Relaxed point defects in Ag2CuSbS4 (I-42m)

Each is one defect in a periodic cell, named by the atoms that it adds and removes. Nearby atoms may have rearranged, and its site needn't be the most stable one. Unless it was free, the lattice is the bulk crystal's, which may come from another functional.

One S vacancy (Ag12Cu6S23Sb6, charge -2), loosely relaxed in r2SCAN:
47
Lattice="-2.7258 8.1773 6.0248 -2.7258 -8.1773 6.0248 8.1773 2.7258 6.0248" pbc="T T T"
Ag -0.365 3.046 3.373
S -1.504 1.227 4.543
S 1.354 -1.505 4.709
S 1.394 4.123 4.682
S -1.288 -4.053 4.773
S 4.05 1.462 4.754
Cu -2.636 -2.697 6.046
Cu 2.656 2.792 6.046
Sb -0.006 0.007 6.051
Sb -0.097 -5.64 6.227
Sb 0.019 5.483 6.304
S -1.644 3.847 7.241
S 1.45 -4.089 7.352
S 4.093 -1.446 7.364
S 6.873 1.345 7.401
S 1.365 1.439 7.427
S 3.971 4.137 7.412
S 1.514 7.385 7.371
S -1.376 -1.37 7.454
Ag 5.239 2.569 8.911
Ag 2.5 5.686 8.876
Ag 0.058 -2.815 9.014
Ag 2.77 0.012 8.981
Ag -0.082 3.025 8.957
Ag -2.604 5.244 9.018
Ag -2.661 0.132 9.1
Ag 0.227 7.788 9.33
S 4.174 -4.123 10.638
S 1.338 -1.291 10.644
S -1.274 1.52 10.647
S 1.412 4.145 10.64
S 4.095 6.767 10.599
S -4.019 -1.346 10.674
S 4.121 1.271 10.751
Cu 5.145 10.521 11.651
Cu 0.109 0.181 11.842
Cu 5.387 5.328 11.805
Sb 2.721 -2.739 12.022
Sb 2.743 8.151 12.032
Sb 2.753 2.739 12.133
Cu 0.052 5.376 12.05
S 4.237 -1.397 13.385
S 1.342 1.253 13.429
S 4.212 4.202 13.394
Ag -0.005 2.673 15.041
Ag 2.879 -0.03 15.053
Ag 2.899 5.542 15.108

One Ag vacancy (Ag11Cu6S24Sb6, charge -1), loosely relaxed in r2SCAN:
47
Lattice="-2.7258 8.1773 6.0248 -2.7258 -8.1773 6.0248 8.1773 2.7258 6.0248" pbc="T T T"
Ag 2.632 0.079 2.947
Ag 0.023 -2.682 3.017
S -1.391 -4.031 4.643
S -1.285 1.496 4.615
S 1.268 3.942 4.623
S 1.409 -1.363 4.682
S 4.013 1.403 4.665
Sb -0.037 -5.469 6.025
Cu 2.703 -2.713 6.031
Sb -0.041 0.032 6.007
Cu -2.668 2.685 6.015
Cu 2.675 2.767 6.004
Sb 0.032 5.43 5.987
Cu -2.674 -8.13 6.053
S -1.49 -6.708 7.427
S 1.379 -4.06 7.379
S -1.394 -1.439 7.371
S 4.082 -1.403 7.373
S 1.402 1.374 7.4
S 6.851 1.423 7.379
S 4.071 4.025 7.376
S -1.39 4.081 7.394
S 1.386 6.856 7.409
Ag 2.704 -5.467 9.028
Ag -2.711 -0.027 9.03
Ag 2.734 -0.038 9.044
Ag 0.007 2.732 9.035
Ag 2.761 5.443 9.033
Ag -0.089 -2.819 9.093
Ag 5.438 -2.735 9.063
Ag 5.531 2.783 9.101
S 4.109 -4.149 10.693
S -4.136 -1.328 10.7
S 1.294 -1.346 10.682
S -1.321 1.321 10.693
S 4.134 1.322 10.686
S 1.316 4.148 10.695
S 4.158 6.767 10.714
Sb 2.727 2.729 12.033
Sb 2.732 8.2 12.026
Sb 2.744 -2.711 12.06
Cu -0.004 0.002 12.062
Cu 5.398 -0.048 12.058
S 1.359 1.315 13.418
S 4.132 4.124 13.41
S 4.21 -1.46 13.456
Ag 2.804 -0.075 15.023

One Cu vacancy (Ag12Cu5S24Sb6, charge -1), loosely relaxed in r2SCAN:
47
Lattice="-2.7258 8.1773 6.0248 -2.7258 -8.1773 6.0248 8.1773 2.7258 6.0248" pbc="T T T"
Ag 0.026 2.737 2.965
S 1.411 -1.404 4.629
S -1.406 1.425 4.642
S -1.394 -4.025 4.673
S 4.051 1.378 4.675
S 1.44 4.001 4.668
Sb 0.009 0.01 5.978
Cu -2.724 2.729 6.035
Cu 2.758 2.717 6.046
Sb 0.012 5.453 5.954
Sb -0.023 -5.436 6.059
Sb 5.445 0 6.055
S -1.357 -6.818 7.371
S 1.424 -4.029 7.379
S -1.38 -1.385 7.36
S 4.033 -1.439 7.374
S 1.404 1.385 7.381
S 6.828 1.355 7.394
S -1.353 4.047 7.357
S 4.079 4.07 7.374
S 1.397 6.825 7.374
Ag -0.006 -2.732 9.039
Ag 2.748 -0.013 9.036
Ag -0.005 2.724 9.038
Ag 5.473 2.707 9.027
Ag -2.714 5.43 9.003
Ag 2.736 5.444 9.025
Ag 0.017 8.203 9.006
Ag 2.727 -5.426 9.068
Ag 5.43 -2.723 9.077
Ag -2.717 -0.035 9.057
S 4.1 -4.103 10.71
S -4.104 -1.352 10.678
S 1.275 -1.271 10.685
S 4.116 1.34 10.703
S -1.339 1.358 10.708
S 1.321 4.132 10.681
S 4.099 6.754 10.72
Sb 2.713 -2.711 11.982
Cu -0.014 5.457 12.021
Cu -0.035 0.031 12.064
Cu 5.434 0.008 12.052
Sb 2.714 2.738 12.064
S 4.084 -1.318 13.396
S 1.319 1.329 13.432
S 4.132 4.122 13.435
Ag 2.708 -0.022 15.105

One Sb vacancy (Ag12Cu6S24Sb5, charge -5), loosely relaxed in r2SCAN:
47
Lattice="-2.7258 8.1773 6.0248 -2.7258 -8.1773 6.0248 8.1773 2.7258 6.0248" pbc="T T T"
Ag -0.112 2.555 2.92
S -1.502 1.425 4.525
S -1.266 -3.968 4.623
S 3.865 1.444 4.598
S 1.263 3.936 4.594
S 1.217 -1.214 4.986
Cu -2.681 2.558 5.934
Cu -2.62 -2.662 5.986
Cu 2.563 2.653 6.031
Cu 8.142 2.717 6.036
Cu 2.633 -2.569 6.058
Sb 0.03 5.442 6.179
S -1.414 -1.362 7.286
S 3.906 3.997 7.268
S -1.362 -6.903 7.38
S 1.36 -4.03 7.431
S 4.13 -1.398 7.412
S 6.83 1.337 7.393
S 1.36 1.465 7.429
S -1.602 3.943 7.371
S 1.641 7.198 7.486
Ag 2.697 0.162 8.946
Ag 5.446 2.803 8.948
Ag 0.117 2.865 8.997
Ag 5.548 -2.703 9.125
Ag -0.404 -2.603 9.074
Ag -2.609 -0.206 9.068
Ag 2.608 5.499 9.069
Ag -1.937 5.466 9.227
Ag 0.065 7.595 9.322
S 1.324 -1.35 10.515
S 4.163 1.299 10.633
S -1.292 1.38 10.597
S 4.079 -4.127 10.675
S -4.182 -1.357 10.696
S 4.2 6.686 10.73
S 1.351 4.145 10.85
Cu 0.06 0.022 11.828
Sb 2.701 8.209 11.946
Sb 2.658 -2.698 12.043
Sb -2.701 2.72 12.049
Sb 2.85 2.718 12.182
S 4.202 -1.268 13.276
S 1.26 1.218 13.383
S 4.293 4.241 13.53
Ag 2.725 -0.073 15.029
Ag -0.072 2.639 15.048

One Sb vacancy (Ag12Cu6S24Sb5, charge -4, atomic moments summing to 0.8 μB), loosely relaxed in r2SCAN:
47
Lattice="-2.7258 8.1773 6.0248 -2.7258 -8.1773 6.0248 8.1773 2.7258 6.0248" pbc="T T T"
Ag -0.181 2.488 2.919
S 1.255 3.909 4.538
S -1.262 -3.978 4.596
S -1.502 1.421 4.61
S 3.935 1.41 4.61
S 1.19 -1.197 5.047
Cu -2.625 -2.681 5.988
Cu -2.684 2.564 6.01
Cu 2.573 2.669 5.998
Cu 2.617 -2.571 6.055
Sb 0.09 5.414 6.128
S -1.406 -1.393 7.278
S 1.325 1.457 7.336
S 3.917 4.003 7.263
S -1.355 -6.896 7.376
S 1.377 -4.066 7.434
S 4.1 -1.384 7.425
S 6.834 1.357 7.413
S -1.565 4.04 7.35
S 1.555 7.154 7.483
Ag 2.637 0.198 8.912
Ag -2.598 -0.225 9.042
Ag 0.113 2.813 8.95
Ag 5.465 2.836 8.995
Ag 2.635 5.487 9.042
Ag 5.518 -2.687 9.11
Ag -0.363 -2.62 9.056
Ag -1.929 5.509 9.258
Ag 0.014 7.605 9.359
S 1.302 -1.325 10.567
S 4.156 1.268 10.623
S -1.3 1.391 10.619
S 4.082 -4.13 10.68
S -4.113 -1.37 10.736
S 1.292 4.178 10.794
S 4.182 6.701 10.75
Cu 0.056 0.076 11.936
Sb 2.66 -2.698 12.043
Sb 2.837 2.76 12.035
Sb 2.723 8.204 12.006
Cu 5.426 10.876 12.044
Sb -2.71 2.722 12.061
S 4.196 -1.285 13.285
S 1.423 1.327 13.36
S 4.196 4.149 13.51
Ag -0.031 2.622 15.038
Ag 2.745 -0.074 15.067

One Sb vacancy (Ag12Cu6S24Sb5, charge -6, atomic moments summing to 0.8 μB), loosely relaxed in r2SCAN:
47
Lattice="-2.7258 8.1773 6.0248 -2.7258 -8.1773 6.0248 8.1773 2.7258 6.0248" pbc="T T T"
Ag -0.116 2.563 2.925
S -1.451 1.365 4.538
S 3.841 1.494 4.598
S 1.241 4.023 4.631
S -1.3 -3.994 4.655
S 1.284 -1.243 4.915
Cu -2.612 -2.614 6
Cu 2.508 2.664 6.019
Cu 8.13 2.707 6.047
Cu 2.652 -2.586 6.069
Sb -0.017 5.46 6.24
S -1.386 -1.329 7.294
S 3.882 3.993 7.253
S -1.366 -6.921 7.404
S 1.357 -4.03 7.435
S 4.139 -1.404 7.409
S 6.806 1.317 7.379
S -1.651 3.886 7.362
S 1.697 7.149 7.43
S 1.369 1.504 7.485
Ag 2.746 0.147 8.928
Ag 5.453 2.842 8.911
Ag -0.36 -2.613 9.049
Ag -2.623 -0.181 9.05
Ag 0.087 2.917 9.014
Ag 5.535 -2.725 9.129
Ag 2.623 5.463 9.075
Ag -1.98 5.397 9.221
Ag 0.085 7.628 9.217
S 1.365 -1.352 10.521
S -1.292 1.39 10.586
S 4.071 -4.112 10.705
S -4.177 -1.328 10.695
S 4.169 1.343 10.652
S 4.21 6.66 10.702
S 1.359 4.14 10.883
Cu 0.075 0.038 11.787
Cu 5.48 5.243 11.906
Sb 2.684 8.206 11.903
Sb 2.663 -2.68 12.089
Sb -2.707 2.708 12.06
Sb 2.827 2.685 12.231
S 4.233 -1.238 13.293
S 1.204 1.167 13.433
S 4.278 4.255 13.509
Ag 2.748 -0.077 15.044
Ag -0.057 2.647 15.059

One interstitial S atom (Ag12Cu6S25Sb6, charge -2), loosely relaxed in r2SCAN:
49
Lattice="-2.7258 8.1773 6.0248 -2.7258 -8.1773 6.0248 8.1773 2.7258 6.0248" pbc="T T T"
Cu 0.019 -0.006 0.046
Ag 0.158 2.945 2.929
Ag 2.761 -0.053 3.197
S -1.246 1.23 4.259
S 1.302 -1.611 4.558
S -1.488 -4.161 4.727
S 1.465 4.064 4.726
S 4.186 1.265 4.76
Cu -2.431 2.733 5.372
Sb 0.006 -0.069 5.853
Cu 2.771 2.615 6.029
Sb -0.031 -5.459 6.085
Sb 0.107 5.58 6.081
S -1.51 -1.369 7.229
S -1.347 4.04 7.181
S 3.485 -1.097 7.287
S 6.872 1.293 7.293
S 1.239 1.422 7.301
S 1.376 -4.079 7.444
S -2.958 1.852 7.422
S -1.37 -6.916 7.455
S 4.002 3.971 7.462
S 1.486 6.98 7.458
Ag -0.226 -2.744 8.896
Ag -2.835 5.198 8.94
Ag 5.338 2.409 8.961
Ag 0.068 2.969 8.98
Ag 2.713 5.474 9.121
Ag 4.349 -2.379 9.181
Ag -2.32 -0.038 9.162
Ag 2.277 0.095 9.217
S 4.414 6.857 10.35
S 3.967 1.245 10.649
S -3.975 -1.139 10.683
S 1.368 4.116 10.725
S 4.036 -4.165 10.803
S 1.117 -1.456 10.766
S -1.179 1.493 10.772
Cu 5.318 -0.064 11.964
Cu -0.032 5.374 12.028
Sb 2.621 -2.754 12.149
Cu 0.017 0.054 12.08
Sb 2.857 7.795 12.089
Sb 2.92 2.868 12.229
S 1.302 1.397 13.33
S 4.04 -1.3 13.436
S 3.506 5.649 13.562
Ag 2.855 0.468 14.984
Ag -0.016 2.606 15.091

One interstitial Ag atom (Ag13Cu6S24Sb6, charge +1), loosely relaxed in r2SCAN:
49
Lattice="-2.7258 8.1773 6.0248 -2.7258 -8.1773 6.0248 8.1773 2.7258 6.0248" pbc="T T T"
Ag 0.037 2.714 2.944
Ag 2.742 0.033 3.031
S -1.11 -3.79 4.649
S 1.386 -1.392 4.583
S -1.385 1.423 4.559
S 4.028 1.556 4.551
S 1.374 4.051 4.633
Sb -0.023 0.005 5.927
Sb 5.449 0.161 5.872
Cu -2.714 -8.097 6.042
Cu 2.69 2.766 5.994
Sb 0.011 5.484 5.985
S 3.891 -1.136 7.228
S -1.325 -6.815 7.337
S -1.405 -1.39 7.323
S 1.406 1.361 7.302
S -1.369 4.033 7.301
S 1.472 -3.969 7.383
S 6.789 1.495 7.354
S 3.931 4.066 7.441
S 1.383 6.9 7.368
Ag -2.608 5.608 8.773
Ag 0.058 2.742 8.914
Ag -0.1 -2.769 8.956
Ag 5.363 2.776 9.046
Ag 2.517 -0.016 9.097
Ag 2.659 5.557 9.08
Ag -2.457 -0.116 9.219
Ag 5.406 -2.636 10.314
S 4.126 1.214 10.575
S 1.312 4.109 10.639
S 3.877 -4.318 10.731
S 1.217 -1.4 10.673
S -4.135 -1.27 10.691
S -1.186 1.398 10.702
S 4.164 6.822 10.659
Sb 2.762 2.641 11.922
Cu 5.46 -0.027 11.977
Sb -2.607 2.78 12.043
Cu 5.424 5.422 11.977
Cu 0.03 5.491 11.951
Sb 2.597 -2.751 12.087
Cu 0.02 -0.002 12.052
S 4.141 -1.369 13.341
S 4.407 3.799 13.319
S 1.464 1.23 13.359
Ag 2.9 5.53 13.607
Ag 0.024 2.608 14.802
Ag 2.885 -0.036 15.062

One interstitial Cu atom (Ag12Cu7S24Sb6, charge +1), loosely relaxed in r2SCAN:
49
Lattice="-2.7258 8.1773 6.0248 -2.7258 -8.1773 6.0248 8.1773 2.7258 6.0248" pbc="T T T"
Ag 2.672 0.035 3.002
Ag 0.045 2.758 3.014
S -1.382 -3.995 4.639
S 1.394 -1.387 4.642
S -1.378 1.414 4.618
S 3.949 1.569 4.554
S 1.385 4.082 4.689
Sb 5.401 0.272 5.942
Sb 0.021 -5.404 5.994
Sb 0.012 0.018 6.007
Cu -2.579 2.707 6.019
Cu 2.716 2.798 6.04
Sb -0.016 5.477 6.038
S 1.398 -3.97 7.349
S -1.421 -1.379 7.343
S 4.096 -1.306 7.301
S -1.388 -6.796 7.351
S 1.472 1.362 7.371
S 6.865 1.473 7.41
S -1.379 4.051 7.414
S 4.048 4.082 7.411
S 1.371 6.871 7.415
Ag -0.075 -2.72 9.001
Ag 0.067 2.691 8.985
Ag -2.721 5.473 8.999
Ag 2.731 5.489 9.043
Ag 2.655 -0.052 9.086
Ag 5.416 2.743 9.057
Ag 5.423 -2.787 9.238
Ag -2.499 -0.147 9.218
S 4.137 1.263 10.643
S 4.033 -4.197 10.694
S 1.259 -1.352 10.693
S -4.169 -1.302 10.722
S -1.244 1.374 10.725
S 1.343 4.103 10.687
S 4.058 6.816 10.783
Sb 2.7 -2.712 12.042
Cu 5.436 -0.015 12.022
Sb 2.699 2.597 12.003
Cu 0.028 5.494 11.994
Cu 5.436 -5.378 12.067
Cu -0.009 -0.012 12.085
Cu 3.194 5.723 12.722
S 4.144 -1.344 13.392
S 1.358 1.228 13.447
S 4.189 3.903 13.432
Ag -0.026 2.722 14.906
Ag 2.839 -0.038 15.103

One interstitial Sb atom (Ag12Cu6S24Sb7, charge +3), loosely relaxed in r2SCAN:
49
Lattice="-2.7258 8.1773 6.0248 -2.7258 -8.1773 6.0248 8.1773 2.7258 6.0248" pbc="T T T"
Cu 0.015 -0.029 0.051
Ag -0.086 2.828 3.095
S 3.773 1.656 4.393
S -1.505 1.457 4.634
S 1.38 4.128 4.648
S -1.381 -4.034 4.79
S 1.547 -1.188 4.778
Sb 5.209 0.24 5.574
Sb -0.071 0.087 6.041
Cu 2.656 2.81 6.009
Sb 0.056 5.573 5.974
Sb 0.055 -5.498 6.148
S 4.211 -1.266 7.233
S 6.722 1.275 7.249
S 4.089 4.006 7.347
S -1.539 -6.761 7.411
S 1.342 -3.902 7.397
S -1.419 -1.384 7.364
S 1.372 1.458 7.389
S -1.292 4.054 7.369
S 1.472 6.849 7.408
Ag -0.104 8.161 8.816
Ag 2.758 -0.007 8.899
Ag 5.465 2.699 8.995
Ag 2.734 5.298 8.969
Ag -0.037 -2.579 9.087
Ag -2.677 -0.002 9.051
Ag -0.03 2.633 9.125
Ag -1.995 5.062 9.578
S 4.024 6.835 10.543
S 1.394 -1.275 10.642
S 4.1 1.312 10.639
S -4.164 -1.285 10.68
S 1.296 4.154 10.672
S 3.967 -4.339 10.777
S -1.326 1.265 10.755
Cu 5.283 5.477 11.948
Sb 2.712 -2.702 12.031
Cu 5.399 0.078 12.042
Sb 2.631 2.637 11.967
Cu 0.014 5.455 12.042
Cu 0.039 -0.025 12.067
S 4.162 -1.342 13.359
S 1.356 1.252 13.426
S 4.072 4.024 13.398
Sb 4.113 6.872 13.874
Ag -0.005 2.784 14.838
Ag 2.846 -0.047 15.05
Ag 3.092 4.834 15.592

S in place of one Ag atom (Ag11Cu6S25Sb6, charge +1), loosely relaxed in r2SCAN:
48
Lattice="-2.7258 8.1773 6.0248 -2.7258 -8.1773 6.0248 8.1773 2.7258 6.0248" pbc="T T T"
Ag 2.658 0.157 2.946
Ag -0.025 -2.587 3.041
S -0.005 2.613 3.789
S -1.407 -4.047 4.556
S 4.065 1.404 4.631
S 1.498 -1.394 4.67
S -1.381 1.605 4.932
S 1.324 3.749 4.882
Sb -0.11 5.631 6.039
Sb 5.449 0.053 6.058
Sb 0.093 -0.188 6.172
Cu 2.817 2.521 6.168
S -1.411 -6.793 7.24
S 1.374 -4.094 7.3
S -1.402 -1.581 7.416
S 4.07 -1.39 7.387
S 6.835 1.502 7.393
S 4.013 4.095 7.358
S 1.382 6.949 7.353
S 1.423 1.283 7.524
S -1.386 4.173 7.453
Ag -2.696 -0.116 9.026
Ag 0.045 2.8 9.004
Ag 2.747 5.58 9.002
Ag -0.088 -3.067 9.115
Ag 5.497 2.939 9.077
Ag 2.828 -0.085 9.193
S 4.083 -4.164 10.568
S 1.198 -1.444 10.59
S -4.262 -1.303 10.602
S -1.291 1.319 10.569
S 1.368 4.196 10.632
S 4.23 1.407 10.653
S 4.129 6.879 10.675
Sb 2.703 -2.753 11.943
Sb -2.73 2.699 11.912
Cu 5.408 -5.377 11.975
Cu 5.441 -0.059 11.974
Cu -0.009 0.002 11.954
Sb 2.755 2.766 11.991
Cu 0.048 5.416 12.038
Cu 5.338 5.699 12.18
S 4.107 -1.417 13.26
S 1.364 1.313 13.286
S 4.204 4.089 13.388
Ag 2.762 -0.073 14.891
Ag -0.004 2.677 14.935
Ag 2.751 5.405 14.993

S in place of one Cu atom (Ag12Cu5S25Sb6, charge +1), relaxed in r2SCAN:
48
Lattice="-2.7258 8.1773 6.0248 -2.7258 -8.1773 6.0248 8.1773 2.7258 6.0248" pbc="T T T"
Ag 2.569 0.006 2.833
Ag 0.065 2.999 2.986
S 4.022 1.339 4.5
S -1.265 1.545 4.644
S -1.404 -3.889 4.69
S 1.473 -1.275 4.694
S 1.602 4.025 4.677
Cu 2.801 2.574 5.986
Cu -2.685 2.682 6.041
Sb -0.002 -5.291 6.054
Sb -0.021 0.039 6.061
Sb 0.259 5.263 6.184
S 7.154 1.055 7.185
S 4.244 3.876 7.249
S 1.433 -3.865 7.33
S -1.364 -6.565 7.433
S 4.059 -1.394 7.377
S -1.474 -1.311 7.436
S 1.407 1.414 7.406
S -1.3 3.934 7.437
S 1.48 6.829 7.515
Ag 2.877 5.168 8.911
Ag 0.046 -2.585 9.022
Ag 2.652 -0.068 9.012
Ag 2.523 -5.174 9.162
Ag -2.954 -0.094 9.219
Ag -0.044 2.555 9.198
Ag -2.359 5.287 9.209
Ag 5.17 3.14 9.384
S 4.044 -3.758 10.491
S -4.14 -1.933 10.615
S 1.327 4.14 10.648
S 4.052 1.328 10.67
S 4.099 6.617 10.674
S 1.215 -1.174 10.771
S -1.483 1.271 10.783
S 5.533 10.17 11.804
Sb 2.621 8.072 11.885
Sb 2.707 -2.605 11.986
Cu 0.061 5.512 11.994
Cu 5.398 0.136 12.074
Sb 2.694 2.762 12.069
Cu -0.033 0.098 12.193
S 4.048 -1.215 13.413
S 4.167 4.098 13.434
S 1.166 1.567 13.483
Ag 2.183 -0.223 14.799
Ag 2.937 5.638 14.994

S in place of one Sb atom (Ag12Cu6S25Sb5, charge +1, atomic moments summing to 1.6 μB), loosely relaxed in r2SCAN:
48
Lattice="-2.7258 8.1773 6.0248 -2.7258 -8.1773 6.0248 8.1773 2.7258 6.0248" pbc="T T T"
Ag 0.058 -2.664 3.049
Ag -0.073 2.748 2.968
Ag 2.576 -0.058 3.112
S -1.637 1.684 4.468
S -1.346 -4.056 4.641
S 4.009 1.373 4.652
S 1.379 3.99 4.662
S 1.353 -1.416 4.926
Cu -2.636 -2.702 5.958
S 0.12 -0.155 6.029
Sb 5.411 0.014 6.046
Cu 2.629 2.615 6.039
Cu -2.714 2.758 6.012
Sb -0.008 5.466 6.003
Cu 2.755 -2.776 6.115
S -1.12 -1.306 7.248
S 1.35 1.214 7.34
S 3.989 4.054 7.328
S -1.404 -6.847 7.397
S 1.405 -4.115 7.439
S 4.076 -1.414 7.437
S 6.849 1.398 7.391
S -1.376 4.073 7.418
S 1.344 6.876 7.411
Ag -2.601 -0.008 8.938
Ag 0.069 2.62 8.987
Ag 5.486 2.843 8.999
Ag 2.71 5.501 9.036
Ag 5.454 -2.759 9.084
Ag -0.033 -2.743 9.058
Ag 2.715 0.058 9.086
S -4.076 -1.281 10.644
S 4.116 -4.163 10.699
S 1.299 -1.311 10.681
S -1.298 1.301 10.704
S 4.225 1.36 10.662
S 1.316 4.106 10.666
S 4.089 6.812 10.719
Sb 2.717 -2.725 12.02
Cu -5.43 -0.007 12.036
Sb -2.704 2.7 12.048
Sb 2.751 2.737 12.017
Cu 0.005 -0.01 12.081
S 4.122 -1.257 13.347
S 1.385 1.314 13.385
S 4.146 4.119 13.418
Ag 2.73 0.018 15.103
Ag 0.028 2.633 15.072

Ag in place of one S atom (Ag13Cu6S23Sb6, charge +1), relaxed in r2SCAN:
48
Lattice="-2.7258 8.1773 6.0248 -2.7258 -8.1773 6.0248 8.1773 2.7258 6.0248" pbc="T T T"
Ag -0.447 3.111 3.362
S -1.483 1.302 4.649
S -1.22 -4.004 4.665
S 1.36 -1.495 4.744
S 4.056 1.458 4.686
S 1.427 4.135 4.665
Cu -2.575 -2.714 5.994
Sb 0.007 0.003 6.044
Sb 5.418 -0.01 6.049
Cu 2.672 2.753 6.028
Sb -0.045 5.508 6.005
Sb -0.022 -5.536 6.148
Ag -2.516 -6.316 6.927
S -1.401 4.037 7.311
S 1.313 7.038 7.297
S 1.485 -4.106 7.413
S -1.399 -1.363 7.418
S 4.042 -1.422 7.394
S 1.394 1.414 7.387
S 6.853 1.423 7.374
S 3.963 4.089 7.416
Ag 0.055 -2.754 8.937
Ag -2.636 5.49 8.949
Ag 2.724 0.009 9.032
Ag -2.578 0.224 9.024
Ag 5.324 2.662 8.993
Ag 0.046 2.845 9.011
Ag 2.592 5.619 8.967
Ag 5.601 -2.565 9.06
Ag 0.297 7.794 9.351
S 4.144 -4.048 10.647
S -4.06 -1.231 10.562
S 1.238 -1.276 10.655
S 4.148 1.259 10.715
S -1.243 1.456 10.695
S 1.368 4.157 10.685
S 4.092 6.772 10.692
Cu 5.098 10.529 11.601
Sb 2.576 -2.732 11.99
Cu 0.053 0.144 12.014
Sb 2.773 2.733 12.03
Cu 5.418 5.428 12.008
Cu 0.028 5.391 12.096
S 4.186 -1.389 13.304
S 1.463 1.26 13.421
S 4.112 4.144 13.423
Ag 0.055 2.589 15.02
Ag 2.815 -0.099 15.107

Ag in place of one S atom (Ag13Cu6S23Sb6, charge -1), loosely relaxed in r2SCAN:
48
Lattice="-2.7258 8.1773 6.0248 -2.7258 -8.1773 6.0248 8.1773 2.7258 6.0248" pbc="T T T"
S -0.492 -0.428 1.879
Ag 0.048 -2.528 3.139
Ag -0.417 2.898 3.277
S -1.275 -4.003 4.628
S 3.963 1.328 4.613
S 1.409 4.022 4.628
S 1.474 -1.421 4.94
S -1.543 1.423 4.91
Sb -0.117 5.437 5.901
Cu -2.599 -2.683 5.987
Cu 2.685 2.68 6.008
Sb 0.001 -5.475 6.102
Sb 0.006 0.041 6.116
Sb 5.619 0.182 6.104
S 1.28 6.938 7.184
S 4.134 -1.371 7.334
S 1.528 -4.112 7.382
S 4.029 4.016 7.359
S -1.594 4.211 7.366
S -1.388 -1.396 7.468
S 1.389 1.462 7.482
Ag -1.6 -6.958 7.55
Ag -0.167 2.866 8.903
Ag 2.507 5.526 8.886
Ag 0.098 -2.824 8.975
Ag 2.815 -0.043 8.986
Ag -2.72 0.121 9.047
Ag 5.478 2.736 9.035
Ag 5.428 -2.574 9.105
Ag 0.191 7.779 9.178
S 4.092 -4.219 10.545
S -4.218 -1.365 10.482
S 1.35 -1.355 10.643
S -1.291 1.405 10.646
S 1.31 4.079 10.632
S 3.965 6.693 10.606
S 4.186 1.295 10.659
Cu 5.172 10.583 11.719
Cu 0.058 0.056 11.927
Sb 2.72 -2.829 11.972
Sb 2.743 2.705 11.985
Cu 0.164 5.374 12.123
Cu 5.253 5.551 12.129
S 4.277 -1.466 13.27
S 1.452 1.194 13.356
S 4.013 4.119 13.455
Ag 2.771 -0.373 14.993
Ag -0.025 2.438 14.972

Ag in place of one S atom (Ag13Cu6S23Sb6, charge -3), loosely relaxed in r2SCAN:
48
Lattice="-2.7258 8.1773 6.0248 -2.7258 -8.1773 6.0248 8.1773 2.7258 6.0248" pbc="T T T"
Ag 1.189 1.164 1.561
S -0.515 -0.439 1.875
Ag 0.086 -2.622 2.993
Ag -0.359 2.935 3.256
S -1.268 -3.996 4.679
S 1.343 4.058 4.675
S -1.525 1.351 4.772
S 4.031 1.365 4.762
S 1.46 -1.489 4.878
Cu -2.64 -2.665 5.987
Cu 2.667 2.734 6.038
Sb 0.005 -5.495 6.115
Sb 0.013 0.021 6.081
Sb 5.658 0.111 6.146
Sb -0.09 5.472 6.212
S 4.129 -1.428 7.329
S -1.785 3.943 7.344
S 1.478 7.271 7.293
S 1.518 -4.115 7.387
S 3.966 4.115 7.369
S -1.374 -1.406 7.452
S 1.376 1.459 7.462
Ag 2.849 0.007 8.938
Ag 5.389 2.719 8.913
Ag -0.168 2.925 8.9
Ag 2.322 5.576 8.917
Ag 0.023 -2.885 9.012
Ag 5.532 -2.61 9.083
Ag -2.778 0.043 9.057
Ag 0.243 7.804 9.293
S -4.168 -1.46 10.528
S 4.139 -4.192 10.578
S 1.363 -1.335 10.567
S 4.183 1.312 10.647
S -1.324 1.422 10.6
S 1.351 4.01 10.645
S 3.932 6.71 10.557
Cu 5.247 10.574 11.721
Cu 0.081 0.081 11.777
Cu 5.252 5.463 11.877
Sb 2.719 -2.792 11.96
Sb 2.776 2.686 12.149
Cu 0.161 5.332 12.083
S 4.249 -1.425 13.289
S 1.281 1.149 13.358
S 4.177 4.222 13.434
Ag 2.702 -0.256 14.96
Ag -0.007 2.485 15.054

Ag in place of one Sb atom (Ag13Cu6S24Sb5, charge -4, atomic moments summing to 1.6 μB), loosely relaxed in r2SCAN:
48
Lattice="-2.7258 8.1773 6.0248 -2.7258 -8.1773 6.0248 8.1773 2.7258 6.0248" pbc="T T T"
Ag -0.014 2.734 3.033
S -1.43 1.432 4.533
S 1.485 -1.464 4.634
S -1.405 -4.019 4.706
S 3.963 1.465 4.666
S 1.376 4.068 4.677
Ag 0.018 0.016 5.999
Cu -2.69 8.119 6.048
Cu -2.72 -2.667 6.079
Cu 2.649 2.76 6.068
Sb 0.016 5.391 6.254
S 4.047 4.042 7.345
S -1.391 -6.829 7.399
S 1.422 -4.038 7.402
S -1.477 -1.407 7.421
S 4.103 -1.446 7.374
S 6.84 1.389 7.413
S 1.439 1.478 7.442
S -1.643 3.887 7.415
S 1.586 7.017 7.395
Ag 2.761 0.07 8.923
Ag -0.144 -2.689 8.991
Ag -2.733 -0.028 9.023
Ag 0.049 2.809 8.969
Ag 2.648 5.41 9.037
Ag -0.028 8.08 9.033
Ag 5.481 -2.744 9.106
Ag 5.451 2.747 9.058
Ag -2.624 5.5 9.073
S 1.342 -1.328 10.548
S -1.297 1.346 10.641
S 4.132 -4.18 10.71
S 4.144 1.264 10.656
S 4.136 6.734 10.674
S -4.064 -1.368 10.76
S 1.355 4.073 10.766
Cu 0.057 -0.008 11.898
Cu 5.473 5.362 11.883
Sb 2.699 -2.709 12.009
Sb -2.697 2.733 12.038
Cu 0.019 5.47 12.019
Sb 2.707 8.201 11.993
Sb 2.819 2.694 12.173
S 4.125 -1.322 13.368
S 1.254 1.196 13.41
S 4.251 4.309 13.464
Ag -0.021 2.639 15.047
Ag 2.745 0.033 15.105
